Relaxed structures from a DFT study of Mn at the (10-13)[1-210] symmetric tilt grain boundary in hcp Ru

They can include metastable forms and reference structures, such as a clean host or a free molecule. Learned potentials proposed many of the starting structures, and made any amorphous part.

A periodic cell (MnRu131, net moment 2.4 μB), relaxed in r2SCAN with the first 18 atoms held:
132
Lattice="8.1123 0 0 4.0562 8.2173 0 0 0 26.9493" pbc="T T T"
Ru 2.028 3.546 0
Ru 4.732 3.546 0
Ru 7.436 3.546 0
Ru 4.732 7.315 0
Ru 7.436 7.315 0
Ru 10.14 7.315 0
Ru 2.028 1.068 1.256
Ru 4.732 1.068 1.256
Ru 7.436 1.068 1.256
Ru 3.38 5.482 1.331
Ru 6.084 5.482 1.331
Ru 8.788 5.482 1.331
Ru 3.38 5.482 25.618
Ru 6.084 5.482 25.618
Ru 8.788 5.482 25.618
Ru 2.028 1.068 25.694
Ru 4.732 1.068 25.694
Ru 7.436 1.068 25.694
Ru 3.378 3.078 2.324
Ru 6.082 3.08 2.322
Ru 8.786 3.08 2.322
Ru 4.732 7.537 2.618
Ru 7.436 7.537 2.618
Ru 10.14 7.537 2.618
Ru 4.732 5.097 3.574
Ru 7.435 5.097 3.575
Ru 10.139 5.097 3.574
Ru 2.028 1.341 3.839
Ru 4.732 1.341 3.838
Ru 7.437 1.34 3.841
Ru 6.083 7.102 4.818
Ru 8.786 7.103 4.818
Ru 11.491 7.103 4.817
Ru 3.38 3.338 4.997
Ru 6.085 3.336 4.999
Ru 8.789 3.336 4.999
Ru 0.676 0.893 6.032
Ru 3.379 0.889 6.035
Ru 6.082 0.893 6.032
Ru 4.731 5.329 6.223
Ru 7.437 5.325 6.231
Ru 10.142 5.329 6.223
Ru 2.027 2.892 7.244
Ru 4.732 2.891 7.244
Ru 7.436 2.889 7.247
Ru 6.086 7.327 7.443
Ru 8.789 7.327 7.442
Ru 11.493 7.326 7.439
Ru 3.38 4.882 8.471
Ru 6.083 4.882 8.467
Ru 8.788 4.882 8.467
Ru 0.676 1.115 8.656
Ru 3.381 1.115 8.658
Ru 6.086 1.115 8.656
Ru 4.731 6.881 9.631
Ru 7.436 6.877 9.638
Ru 10.14 6.88 9.632
Ru 2.03 3.124 9.893
Ru 4.732 3.123 9.893
Ru 7.437 3.113 9.906
Ru 2.022 0.691 10.859
Ru 4.739 0.691 10.858
Ru 7.437 0.671 10.862
Ru 6.087 5.146 11.132
Ru 8.788 5.145 11.132
Ru 3.382 5.132 11.152
Ru 3.379 2.733 12.139
Ru 6.085 2.724 12.131
Ru 8.786 2.724 12.131
Ru 4.742 7.139 12.224
Ru 10.133 7.139 12.224
Ru 7.437 7.155 12.213
Ru 2.022 0.904 13.475
Ru 4.74 0.904 13.475
Ru 7.436 0.911 13.475
Ru 4.695 4.667 13.476
Mn 7.434 4.736 13.475
Ru 10.17 4.667 13.475
Ru 4.741 7.14 14.726
Ru 10.132 7.14 14.726
Ru 7.436 7.157 14.738
Ru 3.38 2.731 14.811
Ru 6.086 2.724 14.819
Ru 8.786 2.723 14.819
Ru 3.381 5.132 15.798
Ru 6.086 5.146 15.818
Ru 8.788 5.145 15.817
Ru 2.022 0.691 16.092
Ru 4.738 0.691 16.092
Ru 7.436 0.671 16.088
Ru 7.437 3.113 17.044
Ru 2.029 3.124 17.057
Ru 4.731 3.123 17.056
Ru 4.731 6.879 17.318
Ru 7.436 6.876 17.311
Ru 10.14 6.88 17.318
Ru 0.675 1.116 18.294
Ru 3.38 1.115 18.293
Ru 6.085 1.115 18.294
Ru 3.379 4.881 18.479
Ru 6.082 4.882 18.483
Ru 8.788 4.881 18.484
Ru 6.085 7.327 19.507
Ru 8.788 7.327 19.506
Ru 11.493 7.326 19.51
Ru 2.027 2.891 19.706
Ru 4.733 2.89 19.706
Ru 7.436 2.889 19.703
Ru 4.731 5.329 20.726
Ru 7.436 5.326 20.719
Ru 10.141 5.329 20.726
Ru 0.676 0.893 20.919
Ru 3.379 0.888 20.915
Ru 6.082 0.893 20.919
Ru 3.38 3.338 21.952
Ru 6.084 3.337 21.95
Ru 8.789 3.337 21.95
Ru 6.084 7.102 22.132
Ru 8.787 7.102 22.132
Ru 11.492 7.102 22.133
Ru 2.028 1.342 23.111
Ru 4.732 1.342 23.112
Ru 7.436 1.341 23.109
Ru 4.732 5.098 23.376
Ru 7.436 5.097 23.376
Ru 10.139 5.097 23.376
Ru 4.732 7.537 24.332
Ru 7.436 7.537 24.331
Ru 10.14 7.538 24.332
Ru 3.378 3.078 24.626
Ru 6.082 3.08 24.628
Ru 8.787 3.08 24.628

A slab (MnRu131, net moment 2.8 μB), relaxed in r2SCAN with the first 18 atoms held:
132
Lattice="8.1123 0 0 4.0562 8.2173 0 0 0 38.53" pbc="T T F"
Ru 3.381 5.483 18.54
Ru 6.085 5.483 18.54
Ru 8.789 5.483 18.54
Ru 2.029 1.065 18.611
Ru 4.733 1.065 18.611
Ru 7.437 1.065 18.611
Ru 2.029 3.547 19.868
Ru 4.733 3.547 19.868
Ru 7.437 3.547 19.868
Ru 4.733 7.319 19.875
Ru 7.437 7.319 19.875
Ru 10.141 7.319 19.875
Ru 2.029 1.07 21.126
Ru 4.733 1.07 21.126
Ru 7.437 1.07 21.126
Ru 3.381 5.483 21.204
Ru 6.085 5.483 21.204
Ru 8.789 5.483 21.204
Ru 2.031 0.894 6.492
Ru 4.736 0.894 6.492
Ru 7.44 0.894 6.492
Ru 4.733 4.674 6.7
Ru 7.438 4.676 6.701
Ru 10.141 4.675 6.701
Ru 4.734 7.173 7.528
Ru 7.438 7.171 7.528
Ru 10.142 7.171 7.528
Ru 3.383 2.718 7.717
Ru 6.087 2.718 7.717
Ru 8.791 2.718 7.717
Ru 3.382 5.123 8.792
Ru 6.086 5.123 8.792
Ru 8.79 5.123 8.793
Ru 2.03 0.651 8.985
Ru 4.734 0.651 8.985
Ru 7.438 0.651 8.985
Ru 2.029 3.119 9.994
Ru 4.733 3.119 9.994
Ru 7.437 3.119 9.994
Ru 4.734 6.897 10.19
Ru 7.438 6.897 10.19
Ru 10.142 6.897 10.19
Ru 0.678 1.118 11.207
Ru 3.382 1.118 11.206
Ru 6.086 1.118 11.206
Ru 3.381 4.874 11.406
Ru 6.085 4.874 11.406
Ru 8.789 4.874 11.406
Ru 6.086 7.313 12.406
Ru 8.79 7.313 12.406
Ru 11.494 7.313 12.406
Ru 2.029 2.889 12.632
Ru 4.733 2.89 12.632
Ru 7.437 2.889 12.632
Ru 4.734 5.336 13.648
Ru 7.438 5.336 13.649
Ru 10.142 5.336 13.649
Ru 0.677 0.889 13.834
Ru 3.381 0.889 13.834
Ru 6.085 0.889 13.834
Ru 3.381 3.334 14.869
Ru 6.086 3.334 14.869
Ru 8.79 3.334 14.869
Ru 6.084 7.102 15.046
Ru 8.789 7.102 15.046
Ru 11.493 7.102 15.046
Ru 2.029 1.336 16.024
Ru 4.733 1.336 16.024
Ru 7.437 1.336 16.024
Ru 4.733 5.094 16.297
Ru 7.437 5.094 16.297
Ru 10.141 5.094 16.297
Ru 4.733 7.535 17.25
Ru 7.437 7.535 17.25
Ru 10.141 7.535 17.25
Ru 3.38 3.081 17.549
Ru 6.084 3.081 17.549
Ru 8.788 3.081 17.549
Ru 3.378 3.081 22.199
Ru 6.084 3.081 22.199
Ru 8.788 3.08 22.201
Ru 4.733 7.538 22.492
Ru 7.438 7.54 22.491
Ru 10.14 7.54 22.491
Ru 4.733 5.103 23.444
Ru 7.438 5.104 23.442
Ru 10.14 5.104 23.442
Ru 2.03 1.345 23.711
Ru 4.733 1.348 23.707
Ru 7.436 1.345 23.711
Ru 6.085 7.11 24.687
Ru 8.789 7.104 24.699
Ru 11.493 7.11 24.687
Ru 3.383 3.344 24.868
Ru 6.085 3.344 24.868
Ru 8.79 3.339 24.88
Ru 0.676 0.887 25.91
Ru 3.38 0.888 25.906
Ru 6.085 0.888 25.906
Ru 4.734 5.324 26.101
Ru 7.439 5.328 26.106
Ru 10.141 5.328 26.105
Ru 2.025 2.885 27.107
Ru 4.734 2.879 27.118
Ru 7.442 2.885 27.107
Ru 6.086 7.324 27.328
Ru 8.79 7.331 27.326
Ru 11.495 7.324 27.329
Ru 3.378 4.896 28.33
Ru 6.089 4.896 28.33
Ru 8.79 4.891 28.35
Ru 0.678 1.12 28.548
Ru 3.378 1.122 28.535
Ru 6.089 1.123 28.535
Ru 4.734 6.857 29.542
Ru 7.424 6.888 29.55
Ru 10.157 6.888 29.55
Ru 2.013 3.134 29.729
Ru 4.734 3.13 29.718
Ru 7.455 3.134 29.729
Ru 2.029 0.691 30.783
Ru 4.735 0.712 30.803
Ru 7.439 0.689 30.782
Ru 3.376 5.158 30.989
Ru 6.091 5.159 30.99
Ru 8.791 5.208 30.954
Ru 3.403 2.667 31.827
Ru 6.066 2.667 31.827
Mn 8.789 2.685 31.997
Ru 4.736 7.102 32.026
Ru 7.434 7.105 32.051
Ru 10.149 7.104 32.051

A slab (MnRu131, net moment 3 μB), relaxed in r2SCAN with the first 18 atoms held:
132
Lattice="8.1123 0 0 4.0562 8.2173 0 0 0 38.53" pbc="T T F"
Ru 3.381 5.483 18.54
Ru 6.085 5.483 18.54
Ru 8.789 5.483 18.54
Ru 2.029 1.065 18.611
Ru 4.733 1.065 18.611
Ru 7.437 1.065 18.611
Ru 2.029 3.547 19.868
Ru 4.733 3.547 19.868
Ru 7.437 3.547 19.868
Ru 4.733 7.319 19.875
Ru 7.437 7.319 19.875
Ru 10.141 7.319 19.875
Ru 2.029 1.07 21.126
Ru 4.733 1.07 21.126
Ru 7.437 1.07 21.126
Ru 3.381 5.483 21.204
Ru 6.085 5.483 21.204
Ru 8.789 5.483 21.204
Ru 2.032 0.895 6.493
Ru 4.736 0.894 6.492
Ru 7.44 0.894 6.492
Ru 4.734 4.676 6.701
Ru 7.437 4.676 6.701
Ru 10.142 4.675 6.701
Ru 4.734 7.172 7.529
Ru 7.438 7.172 7.529
Ru 10.142 7.173 7.529
Ru 3.383 2.719 7.718
Ru 6.087 2.719 7.717
Ru 8.791 2.719 7.718
Ru 3.382 5.123 8.793
Ru 6.086 5.123 8.793
Ru 8.791 5.123 8.793
Ru 2.03 0.652 8.986
Ru 4.734 0.652 8.986
Ru 7.438 0.652 8.985
Ru 2.029 3.119 9.995
Ru 4.733 3.119 9.995
Ru 7.437 3.119 9.995
Ru 4.734 6.898 10.19
Ru 7.438 6.898 10.191
Ru 10.142 6.898 10.19
Ru 0.678 1.118 11.207
Ru 3.382 1.118 11.207
Ru 6.086 1.118 11.207
Ru 3.381 4.874 11.406
Ru 6.085 4.875 11.406
Ru 8.789 4.874 11.406
Ru 6.086 7.314 12.406
Ru 8.79 7.314 12.406
Ru 11.494 7.314 12.406
Ru 2.029 2.89 12.632
Ru 4.733 2.89 12.632
Ru 7.437 2.89 12.632
Ru 4.734 5.337 13.649
Ru 7.438 5.336 13.649
Ru 10.142 5.337 13.649
Ru 0.677 0.89 13.834
Ru 3.381 0.89 13.834
Ru 6.085 0.89 13.834
Ru 3.381 3.334 14.869
Ru 6.086 3.334 14.869
Ru 8.79 3.334 14.869
Ru 6.084 7.103 15.046
Ru 8.789 7.103 15.046
Ru 11.493 7.103 15.046
Ru 2.029 1.336 16.025
Ru 4.733 1.336 16.025
Ru 7.437 1.336 16.025
Ru 4.733 5.094 16.297
Ru 7.437 5.095 16.297
Ru 10.141 5.094 16.297
Ru 4.733 7.535 17.25
Ru 7.437 7.536 17.25
Ru 10.141 7.535 17.25
Ru 3.38 3.081 17.549
Ru 6.084 3.081 17.549
Ru 8.788 3.081 17.549
Ru 3.38 3.081 22.194
Ru 6.084 3.079 22.198
Ru 8.787 3.078 22.198
Ru 4.733 7.539 22.493
Ru 7.437 7.538 22.492
Ru 10.141 7.539 22.493
Ru 4.732 5.104 23.443
Ru 7.437 5.104 23.445
Ru 10.142 5.104 23.443
Ru 2.029 1.349 23.708
Ru 4.734 1.349 23.709
Ru 7.437 1.346 23.713
Ru 6.086 7.11 24.685
Ru 8.788 7.11 24.685
Ru 11.493 7.109 24.689
Ru 3.381 3.34 24.877
Ru 6.085 3.345 24.867
Ru 8.79 3.345 24.867
Ru 0.677 0.881 25.913
Ru 3.381 0.894 25.908
Ru 6.084 0.882 25.913
Ru 4.734 5.326 26.103
Ru 7.438 5.325 26.106
Ru 10.141 5.326 26.103
Ru 2.029 2.885 27.118
Ru 4.732 2.884 27.118
Ru 7.437 2.882 27.111
Ru 6.085 7.333 27.322
Ru 8.791 7.333 27.322
Ru 11.494 7.326 27.33
Ru 3.382 4.891 28.337
Ru 6.089 4.9 28.338
Ru 8.786 4.9 28.338
Ru 0.674 1.119 28.529
Ru 3.381 1.114 28.545
Ru 6.088 1.119 28.529
Ru 4.748 6.869 29.538
Ru 10.128 6.869 29.538
Ru 7.438 6.905 29.553
Ru 2.019 3.138 29.734
Ru 4.743 3.138 29.735
Ru 7.437 3.125 29.735
Ru 2.043 0.734 30.772
Ru 4.723 0.735 30.773
Ru 7.439 0.731 30.806
Ru 6.074 5.133 30.964
Ru 8.801 5.133 30.964
Ru 3.382 5.169 30.992
Ru 3.381 2.679 31.82
Ru 6.093 2.67 31.841
Ru 8.783 2.67 31.841
Ru 4.687 7.117 32.018
Ru 10.188 7.118 32.018
Mn 7.438 7.112 32.221

A slab (MnRu131, net moment 1.7 μB), relaxed in r2SCAN with the first 18 atoms held:
132
Lattice="8.1123 0 0 4.0562 8.2173 0 0 0 38.53" pbc="T T F"
Ru 3.381 5.483 18.54
Ru 6.085 5.483 18.54
Ru 8.789 5.483 18.54
Ru 2.029 1.065 18.611
Ru 4.733 1.065 18.611
Ru 7.437 1.065 18.611
Ru 2.029 3.547 19.868
Ru 4.733 3.547 19.868
Ru 7.437 3.547 19.868
Ru 4.733 7.319 19.875
Ru 7.437 7.319 19.875
Ru 10.141 7.319 19.875
Ru 2.029 1.07 21.126
Ru 4.733 1.07 21.126
Ru 7.437 1.07 21.126
Ru 3.381 5.483 21.204
Ru 6.085 5.483 21.204
Ru 8.789 5.483 21.204
Ru 2.033 0.888 6.497
Ru 4.734 0.896 6.494
Ru 7.437 0.888 6.497
Ru 4.734 4.668 6.687
Ru 7.465 4.704 6.734
Ru 10.114 4.707 6.734
Ru 4.734 7.166 7.533
Ru 7.439 7.167 7.519
Ru 10.141 7.168 7.519
Ru 3.384 2.717 7.725
Ru 6.085 2.717 7.725
Ru 8.791 2.729 7.704
Ru 3.401 5.117 8.798
Ru 6.067 5.116 8.798
Mn 8.79 5.136 8.799
Ru 2.029 0.648 8.984
Ru 4.734 0.642 8.985
Ru 7.44 0.648 8.984
Ru 2.032 3.114 9.992
Ru 4.733 3.116 9.995
Ru 7.435 3.113 9.993
Ru 4.734 6.898 10.191
Ru 7.442 6.902 10.199
Ru 10.138 6.902 10.199
Ru 0.678 1.12 11.207
Ru 3.377 1.121 11.206
Ru 6.091 1.121 11.206
Ru 3.378 4.872 11.407
Ru 6.088 4.872 11.407
Ru 8.79 4.884 11.414
Ru 6.085 7.313 12.411
Ru 8.79 7.311 12.396
Ru 11.494 7.313 12.411
Ru 2.027 2.891 12.634
Ru 4.733 2.888 12.631
Ru 7.439 2.891 12.635
Ru 4.734 5.334 13.646
Ru 7.436 5.335 13.65
Ru 10.144 5.335 13.65
Ru 0.677 0.889 13.834
Ru 3.382 0.889 13.833
Ru 6.084 0.889 13.833
Ru 3.382 3.335 14.87
Ru 6.085 3.334 14.87
Ru 8.79 3.333 14.869
Ru 6.085 7.099 15.043
Ru 8.789 7.103 15.045
Ru 11.493 7.1 15.043
Ru 2.03 1.337 16.026
Ru 4.733 1.332 16.021
Ru 7.437 1.337 16.026
Ru 4.733 5.095 16.297
Ru 7.436 5.095 16.297
Ru 10.141 5.094 16.297
Ru 4.733 7.535 17.249
Ru 7.437 7.536 17.251
Ru 10.141 7.536 17.251
Ru 8.788 3.081 17.549
Ru 3.38 3.082 17.552
Ru 6.083 3.082 17.552
Ru 3.379 3.079 22.199
Ru 6.084 3.079 22.199
Ru 8.788 3.079 22.199
Ru 4.733 7.538 22.492
Ru 7.437 7.538 22.492
Ru 10.141 7.538 22.492
Ru 4.733 5.104 23.445
Ru 7.437 5.104 23.445
Ru 10.141 5.104 23.445
Ru 2.029 1.346 23.71
Ru 4.733 1.346 23.71
Ru 7.437 1.346 23.71
Ru 6.085 7.109 24.688
Ru 8.789 7.109 24.688
Ru 11.494 7.109 24.688
Ru 3.381 3.345 24.869
Ru 6.085 3.345 24.869
Ru 8.79 3.345 24.869
Ru 0.676 0.888 25.908
Ru 3.38 0.888 25.908
Ru 6.085 0.888 25.908
Ru 4.733 5.324 26.107
Ru 7.438 5.324 26.107
Ru 10.142 5.324 26.107
Ru 2.029 2.882 27.115
Ru 4.733 2.882 27.115
Ru 7.437 2.882 27.115
Ru 6.086 7.331 27.326
Ru 8.79 7.332 27.326
Ru 11.494 7.331 27.326
Ru 3.382 4.897 28.336
Ru 6.086 4.897 28.336
Ru 8.79 4.897 28.337
Ru 0.677 1.12 28.539
Ru 3.381 1.12 28.539
Ru 6.085 1.12 28.539
Ru 4.734 6.872 29.542
Ru 7.438 6.872 29.542
Ru 10.142 6.872 29.542
Ru 2.029 3.127 29.729
Ru 4.734 3.127 29.729
Ru 7.438 3.127 29.729
Ru 2.031 0.723 30.81
Ru 4.735 0.724 30.81
Ru 7.439 0.723 30.81
Ru 3.382 5.176 30.996
Ru 6.086 5.176 30.996
Ru 8.79 5.177 30.996
Ru 3.382 2.683 31.824
Ru 6.085 2.683 31.824
Ru 8.79 2.682 31.824
Ru 4.735 7.115 32.035
Ru 7.439 7.114 32.036
Ru 10.143 7.114 32.036

A slab (MnRu132, net moment 3.4 μB), relaxed in r2SCAN with the first 18 atoms held:
133
Lattice="8.1123 0 0 4.0562 8.2173 0 0 0 38.53" pbc="T T F"
Ru 3.381 5.483 18.54
Ru 6.085 5.483 18.54
Ru 8.789 5.483 18.54
Ru 2.029 1.065 18.611
Ru 4.733 1.065 18.611
Ru 7.437 1.065 18.611
Ru 2.029 3.547 19.868
Ru 4.733 3.547 19.868
Ru 7.437 3.547 19.868
Ru 4.733 7.319 19.875
Ru 7.437 7.319 19.875
Ru 10.141 7.319 19.875
Ru 2.029 1.07 21.126
Ru 4.733 1.07 21.126
Ru 7.437 1.07 21.126
Ru 3.381 5.483 21.204
Ru 6.085 5.483 21.204
Ru 8.789 5.483 21.204
Mn 8.79 6.614 5.414
Ru 2.033 0.892 6.48
Ru 4.735 0.897 6.467
Ru 7.438 0.891 6.48
Ru 4.735 4.664 6.697
Ru 7.447 4.661 6.676
Ru 10.133 4.66 6.676
Ru 4.734 7.173 7.541
Ru 7.409 7.162 7.542
Ru 10.171 7.161 7.543
Ru 3.385 2.715 7.727
Ru 6.085 2.714 7.729
Ru 8.791 2.701 7.703
Ru 3.38 5.123 8.788
Ru 6.088 5.123 8.788
Ru 8.791 5.119 8.773
Ru 2.025 0.664 8.986
Ru 4.734 0.655 8.971
Ru 7.444 0.664 8.986
Ru 2.031 3.12 9.992
Ru 4.733 3.116 9.994
Ru 7.436 3.12 9.992
Ru 4.734 6.904 10.198
Ru 7.437 6.895 10.199
Ru 10.143 6.895 10.199
Ru 0.678 1.118 11.209
Ru 3.383 1.116 11.203
Ru 6.085 1.116 11.203
Ru 3.381 4.875 11.404
Ru 6.086 4.875 11.404
Ru 8.79 4.876 11.398
Ru 6.086 7.315 12.407
Ru 8.79 7.317 12.411
Ru 11.494 7.314 12.407
Ru 2.029 2.889 12.63
Ru 4.733 2.888 12.63
Ru 7.437 2.889 12.631
Ru 4.734 5.335 13.649
Ru 7.438 5.336 13.648
Ru 10.141 5.336 13.648
Ru 0.677 0.89 13.835
Ru 3.382 0.889 13.834
Ru 6.085 0.89 13.834
Ru 3.381 3.334 14.868
Ru 6.086 3.334 14.868
Ru 8.79 3.334 14.869
Ru 6.084 7.101 15.047
Ru 8.789 7.102 15.047
Ru 11.493 7.101 15.047
Ru 2.029 1.336 16.024
Ru 4.733 1.337 16.025
Ru 7.437 1.336 16.024
Ru 4.732 5.095 16.297
Ru 7.437 5.095 16.297
Ru 10.141 5.095 16.297
Ru 4.733 7.536 17.251
Ru 7.437 7.536 17.251
Ru 10.141 7.536 17.251
Ru 3.38 3.081 17.549
Ru 6.084 3.081 17.549
Ru 8.788 3.081 17.549
Ru 3.379 3.079 22.199
Ru 6.083 3.079 22.199
Ru 8.788 3.079 22.199
Ru 4.733 7.538 22.492
Ru 7.437 7.538 22.492
Ru 10.141 7.538 22.492
Ru 4.733 5.104 23.445
Ru 7.437 5.104 23.445
Ru 10.141 5.104 23.445
Ru 2.029 1.346 23.71
Ru 4.733 1.346 23.71
Ru 7.437 1.346 23.71
Ru 6.085 7.109 24.688
Ru 8.789 7.109 24.688
Ru 11.494 7.109 24.688
Ru 3.381 3.345 24.869
Ru 6.086 3.345 24.869
Ru 8.79 3.345 24.869
Ru 0.676 0.889 25.908
Ru 3.381 0.889 25.908
Ru 6.085 0.888 25.908
Ru 4.733 5.324 26.107
Ru 7.438 5.324 26.107
Ru 10.142 5.324 26.107
Ru 2.029 2.882 27.115
Ru 4.733 2.882 27.115
Ru 7.437 2.882 27.115
Ru 6.086 7.332 27.326
Ru 8.79 7.332 27.326
Ru 11.494 7.332 27.326
Ru 3.382 4.897 28.336
Ru 6.086 4.897 28.336
Ru 8.79 4.897 28.337
Ru 0.677 1.12 28.538
Ru 3.381 1.12 28.538
Ru 6.085 1.12 28.538
Ru 4.734 6.872 29.542
Ru 7.438 6.872 29.542
Ru 10.142 6.872 29.542
Ru 2.029 3.127 29.729
Ru 4.734 3.127 29.729
Ru 7.438 3.127 29.729
Ru 2.031 0.724 30.81
Ru 4.735 0.724 30.81
Ru 7.439 0.723 30.81
Ru 3.382 5.176 30.996
Ru 6.086 5.176 30.996
Ru 8.79 5.177 30.996
Ru 3.382 2.683 31.824
Ru 6.085 2.683 31.824
Ru 8.79 2.682 31.825
Ru 4.735 7.115 32.035
Ru 7.439 7.115 32.036
Ru 10.143 7.115 32.036

A slab (MnRu132, net moment 3.1 μB), relaxed in r2SCAN with the first 18 atoms held:
133
Lattice="8.1123 0 0 4.0562 8.2173 0 0 0 38.53" pbc="T T F"
Ru 3.381 5.483 18.54
Ru 6.085 5.483 18.54
Ru 8.789 5.483 18.54
Ru 2.029 1.065 18.611
Ru 4.733 1.065 18.611
Ru 7.437 1.065 18.611
Ru 2.029 3.547 19.868
Ru 4.733 3.547 19.868
Ru 7.437 3.547 19.868
Ru 4.733 7.319 19.875
Ru 7.437 7.319 19.875
Ru 10.141 7.319 19.875
Ru 2.029 1.07 21.126
Ru 4.733 1.07 21.126
Ru 7.437 1.07 21.126
Ru 3.381 5.483 21.204
Ru 6.085 5.483 21.204
Ru 8.789 5.483 21.204
Mn 8.784 2.882 5.242
Ru 2.043 0.891 6.467
Ru 4.734 0.891 6.492
Ru 7.427 0.89 6.467
Ru 4.734 4.687 6.697
Ru 7.429 4.696 6.661
Ru 10.15 4.696 6.662
Ru 4.734 7.17 7.527
Ru 7.439 7.16 7.537
Ru 10.14 7.159 7.538
Ru 3.38 2.726 7.702
Ru 6.09 2.725 7.702
Ru 8.791 2.711 7.783
Ru 3.389 5.126 8.809
Ru 6.079 5.126 8.809
Ru 8.79 5.127 8.772
Ru 4.734 0.646 8.983
Ru 2.032 0.66 8.985
Ru 7.436 0.66 8.986
Ru 2.043 3.118 9.997
Ru 4.733 3.113 9.981
Ru 7.423 3.118 9.997
Ru 4.734 6.904 10.19
Ru 7.439 6.89 10.187
Ru 10.14 6.89 10.188
Ru 0.678 1.119 11.206
Ru 3.383 1.115 11.205
Ru 6.085 1.115 11.205
Ru 3.381 4.874 11.412
Ru 6.086 4.873 11.412
Ru 8.789 4.872 11.401
Ru 6.086 7.315 12.408
Ru 8.79 7.314 12.405
Ru 11.493 7.315 12.408
Ru 2.029 2.891 12.636
Ru 4.733 2.888 12.631
Ru 7.436 2.891 12.636
Ru 7.437 5.336 13.648
Ru 10.143 5.337 13.648
Ru 4.733 5.336 13.651
Ru 0.677 0.891 13.833
Ru 3.381 0.889 13.832
Ru 6.085 0.889 13.832
Ru 3.382 3.333 14.868
Ru 6.085 3.333 14.869
Ru 8.79 3.334 14.87
Ru 6.085 7.102 15.047
Ru 8.789 7.102 15.047
Ru 11.492 7.102 15.047
Ru 2.029 1.336 16.024
Ru 4.733 1.336 16.024
Ru 7.437 1.336 16.025
Ru 4.732 5.095 16.296
Ru 7.436 5.095 16.296
Ru 10.141 5.095 16.296
Ru 4.733 7.536 17.251
Ru 7.437 7.535 17.25
Ru 10.141 7.535 17.25
Ru 3.38 3.081 17.549
Ru 6.083 3.081 17.549
Ru 8.788 3.08 17.549
Ru 3.379 3.079 22.199
Ru 6.083 3.079 22.199
Ru 8.788 3.079 22.199
Ru 4.733 7.538 22.492
Ru 7.437 7.538 22.492
Ru 10.141 7.538 22.492
Ru 4.733 5.104 23.445
Ru 7.437 5.104 23.445
Ru 10.141 5.104 23.445
Ru 2.029 1.346 23.71
Ru 4.733 1.346 23.71
Ru 7.437 1.346 23.71
Ru 6.085 7.109 24.688
Ru 8.789 7.109 24.688
Ru 11.494 7.109 24.688
Ru 3.381 3.345 24.869
Ru 6.085 3.345 24.869
Ru 8.79 3.345 24.869
Ru 0.676 0.888 25.908
Ru 3.38 0.888 25.908
Ru 6.085 0.888 25.908
Ru 4.733 5.324 26.107
Ru 7.438 5.324 26.107
Ru 10.142 5.324 26.107
Ru 2.029 2.881 27.115
Ru 4.733 2.882 27.115
Ru 7.437 2.881 27.115
Ru 6.086 7.331 27.326
Ru 8.79 7.331 27.326
Ru 11.494 7.331 27.326
Ru 3.382 4.897 28.336
Ru 6.086 4.897 28.336
Ru 8.79 4.897 28.337
Ru 0.677 1.12 28.538
Ru 3.381 1.12 28.539
Ru 6.085 1.12 28.539
Ru 4.734 6.871 29.542
Ru 7.438 6.872 29.542
Ru 10.142 6.872 29.542
Ru 2.029 3.127 29.729
Ru 4.734 3.127 29.729
Ru 7.438 3.127 29.729
Ru 2.031 0.723 30.81
Ru 4.735 0.723 30.81
Ru 7.439 0.723 30.81
Ru 3.382 5.176 30.996
Ru 6.086 5.176 30.996
Ru 8.79 5.177 30.996
Ru 3.382 2.683 31.824
Ru 6.085 2.683 31.824
Ru 8.79 2.682 31.825
Ru 4.735 7.114 32.035
Ru 7.439 7.114 32.036
Ru 10.143 7.114 32.036
